Relaxed surfaces of TaS2 (P63/mmc)

Miller indices refer to the conventional cell with roughly a = 3.3 Å, c = 11.9 Å. A slab's termination, or an adsorbate's site, needn't be the most stable one. Unless it was free, the lattice is the bulk crystal's, which may come from another functional.

A (0001) slab (4 S and 2 Ta atoms), relaxed in r2SCAN+rVV10:
6
Lattice="3.323 0 0 -1.6615 2.8778 0 0 0 24.0836" pbc="T T F"
S 1.662 0.959 7.445
Ta 0 0 9.002
S 1.662 0.959 10.551
S 0 1.919 13.533
Ta 0 0 15.082
S 0 1.919 16.639
